Relaxed surfaces of In8CuGa7Al16O48 (P2)

Miller indices refer to the conventional cell with roughly a = 8.8 Å, b = 10.1 Å, c = 11.5 Å, beta = 115.2°. A slab's termination, or an adsorbate's site, needn't be the most stable one. Unless it was free, the lattice is the bulk crystal's, which may come from another functional.

A (100) slab (32 Al, 2 Cu, 14 Ga, 16 In and 96 O atoms, net moment 4 μB), relaxed in r2SCAN with the first 80 atoms held:
160
Lattice="10.1107 0 0 0 11.5103 0 0 0 28.4109" pbc="T T F"
Al 0.766 3.936 11.138
Al 9.303 6.805 11.145
Al 0.77 9.668 11.149
Al 9.34 1.049 11.154
O 4.318 1.093 11.174
O 5.778 3.967 11.17
O 4.316 6.843 11.169
O 5.792 9.728 11.176
O 7.603 1.509 11.344
O 0.566 2.196 11.298
O 9.526 5.065 11.274
O 0.549 7.92 11.276
O 2.505 10.142 11.349
O 9.546 10.815 11.288
O 2.499 4.391 11.354
O 7.583 7.27 11.358
Ga 3.053 0.148 12.211
In 6.106 0.148 12.211
In 4.001 3.026 12.216
Ga 7.048 3.021 12.2
Ga 3.051 5.903 12.211
In 6.092 5.903 12.211
In 4.001 8.78 12.207
Ga 7.048 8.784 12.223
O 9.546 0.991 13.135
O 2.505 1.664 13.074
O 0.549 3.886 13.147
O 7.583 4.536 13.065
O 9.526 6.741 13.148
O 2.499 7.414 13.069
O 0.566 9.609 13.125
O 7.603 10.297 13.079
O 5.792 2.078 13.247
O 4.318 10.713 13.249
Al 0.77 2.138 13.274
O 4.316 4.962 13.254
Al 9.303 5.001 13.278
O 5.778 7.838 13.253
Al 0.766 7.87 13.285
Al 9.34 10.757 13.269
O 0.746 2.108 15.148
Al 5.855 2.05 15.126
Al 4.294 4.932 15.136
Al 5.83 7.809 15.133
Al 4.279 10.684 15.128
O 9.383 10.723 15.146
O 9.336 4.99 15.17
O 0.739 7.849 15.157
O 5.627 0.308 15.268
O 7.617 2.464 15.279
O 4.505 3.186 15.265
O 2.552 5.393 15.329
O 5.656 6.057 15.269
O 7.563 8.286 15.317
O 4.474 8.938 15.269
O 2.543 11.156 15.315
Ga 2.007 1.162 16.184
In 9.057 1.151 16.158
In 1.011 4.034 16.189
Cu 7.998 4.034 16.189
Ga 2.007 6.905 16.195
In 9.057 6.917 16.22
In 1.054 9.789 16.189
Ga 8.111 9.789 16.189
O 2.552 2.674 17.05
O 5.656 2.01 17.109
O 4.505 4.881 17.113
O 7.617 5.604 17.1
O 5.627 7.76 17.111
O 2.543 8.422 17.064
O 4.474 10.64 17.11
O 7.563 11.291 17.061
O 0.739 0.218 17.221
Al 5.83 0.258 17.245
Al 4.294 3.136 17.242
O 9.336 3.078 17.209
O 0.746 5.959 17.231
O 9.383 8.855 17.233
Al 5.855 6.017 17.253
Al 4.279 8.893 17.251
O 4.649 1.281 6.84
O 5.438 4.161 6.827
O 4.7 7.047 6.849
O 5.469 9.92 6.866
O 0.666 0.104 7.181
Al 5.803 0.063 7.187
Al 4.304 2.929 7.175
O 9.437 2.994 7.153
Al 5.829 5.796 7.17
O 0.699 5.892 7.169
O 7.556 6.195 7.241
Al 4.324 8.686 7.194
O 9.345 8.752 7.185
O 7.504 0.534 7.281
O 2.598 3.393 7.273
O 2.607 9.131 7.297
In 9.097 4.913 8.015
In 1.009 2.032 8.071
Ga 8.17 2.046 8.091
Ga 1.953 4.916 8.097
In 0.956 7.777 8.111
Cu 8.023 7.784 8.112
Ga 1.942 10.656 8.093
In 9.084 10.687 8.13
O 2.602 0.666 8.944
O 7.501 3.545 8.944
O 2.618 6.431 8.948
O 4.631 2.772 9.019
O 5.491 5.646 9.017
O 4.683 8.523 9.03
O 7.585 9.386 9.013
O 5.476 11.411 9.03
O 9.25 6.808 9.248
O 9.295 1.08 9.28
O 0.831 3.937 9.267
Al 4.259 6.844 9.347
O 0.822 9.67 9.27
Al 4.237 1.091 9.356
Al 5.869 3.963 9.354
Al 5.909 9.735 9.356
Al 0.81 0.221 19.037
Al 9.262 3.091 19.006
Al 9.301 8.848 19.046
O 5.879 0.242 19.128
O 4.231 3.114 19.123
Al 0.807 5.952 19.054
O 5.909 6.005 19.131
O 4.232 8.874 19.127
O 9.71 1.435 19.396
O 0.387 4.271 19.38
O 9.698 7.167 19.375
O 0.411 10.054 19.382
O 2.448 0.617 19.455
O 7.653 3.496 19.498
O 2.448 6.369 19.455
O 7.666 9.257 19.464
Ga 3.112 2.133 20.3
In 6.062 2.138 20.335
In 4.033 5.005 20.319
Ga 6.993 5.017 20.337
Ga 3.114 7.891 20.296
In 6.077 7.901 20.325
In 4.047 10.771 20.323
Ga 6.999 10.777 20.307
O 7.664 0.784 21.12
O 2.443 3.653 21.106
O 7.664 6.538 21.138
O 2.453 9.407 21.116
O 4.371 1.169 21.234
Al 9.372 1.255 21.242
Al 0.733 4.104 21.225
O 5.717 4.054 21.242
O 4.382 6.92 21.214
Al 9.371 7.001 21.218
O 5.738 9.805 21.232
Al 0.748 9.881 21.222
O 0.403 5.763 21.532
O 0.392 0.01 21.573
O 9.729 2.88 21.647
O 9.726 8.642 21.564
